Relaxed structures: In0.25Ga0.75As0.0625Sb0.9375/In0.5625Al0.4375As on GaSb(001)

Each layer is strained to the substrate's lattice, and an alloy is one quasirandom cell.

A superlattice of the two layers (Al11As26Ga18In19Sb22), relaxed in r2SCAN:
96
Lattice="8.6394 0 0 0 8.6394 0 0 0 35.7762" pbc="T T T"
Ga 4.35 4.334 0.777
In 8.625 4.341 0.786
In 8.543 8.623 0.834
Ga 4.42 8.629 0.915
Sb 2.232 0.003 2.418
Sb 2.267 4.318 2.38
Sb 6.382 4.328 2.412
As 6.404 8.633 2.423
Ga 6.432 2.075 3.844
Ga 6.433 6.568 3.833
Ga 2.202 2.176 3.924
Ga 2.206 6.465 3.918
Sb 8.609 6.419 5.336
Sb 8.62 2.224 5.362
Sb 4.337 2.142 5.483
Sb 4.353 6.5 5.458
Ga 4.352 4.335 6.98
Ga 8.596 4.336 6.967
Ga 4.339 8.626 7.01
In 8.619 8.627 7.021
Sb 2.166 4.399 8.482
Sb 6.462 4.322 8.573
Sb 2.266 8.553 8.585
Sb 6.372 0.003 8.666
In 2.21 2.173 10.176
Ga 6.409 2.185 10.154
Ga 2.23 6.462 10.158
Ga 6.438 6.458 10.151
Sb 0.004 6.509 11.593
Sb 8.527 2.13 11.682
Sb 4.347 6.468 11.792
Sb 4.416 2.165 11.88
In 8.629 4.344 13.318
Ga 4.344 4.338 13.364
Ga 4.428 8.619 13.401
In 8.534 8.614 13.434
Sb 2.245 4.319 14.949
Sb 2.271 8.637 14.947
Sb 6.404 4.335 14.972
As 6.362 8.626 14.969
Ga 6.416 2.065 16.398
Ga 6.415 6.578 16.397
Ga 2.218 2.157 16.477
Ga 2.22 6.48 16.476
Sb 8.619 2.108 17.883
Sb 8.611 6.526 17.86
Sb 4.35 6.428 18.034
Sb 4.338 2.211 18.052
In 8.59 4.331 19.561
Al 4.356 4.333 19.655
In 4.335 8.627 19.734
In 8.618 8.621 19.691
As 2.231 4.412 20.972
As 6.398 4.315 21.093
As 2.145 8.549 21.203
As 6.488 0.003 21.279
In 2.165 2.227 22.507
Al 6.469 2.213 22.491
Al 2.166 6.414 22.453
Al 6.47 6.426 22.468
As 4.318 6.369 23.764
As 8.637 6.356 23.751
As 4.436 2.261 23.898
As 8.52 2.27 23.884
Al 4.354 4.354 25.228
Al 8.603 4.353 25.226
In 4.354 8.595 25.237
In 8.597 8.594 25.237
As 2.158 4.323 26.468
As 6.48 4.439 26.589
As 2.164 0.005 26.685
As 6.467 8.535 26.808
In 2.175 2.232 28.101
In 6.468 2.232 28.112
In 2.174 6.416 28.094
Al 6.468 6.42 28.102
As 4.431 6.345 29.529
As 8.531 6.444 29.474
As 0.005 2.184 29.6
As 4.317 2.285 29.654
Al 4.349 4.357 31.031
In 4.358 8.597 30.962
In 8.595 8.593 31.016
In 8.608 4.358 31.087
As 2.286 4.441 32.434
As 2.182 8.517 32.44
As 6.348 4.326 32.525
As 6.448 8.637 32.569
In 2.225 2.148 33.814
Al 6.426 2.169 33.83
Al 2.221 6.491 33.845
Al 6.431 6.475 33.836
As 8.634 6.488 35.03
As 8.537 2.156 35.101
As 4.343 6.512 35.248
As 4.433 2.131 35.315
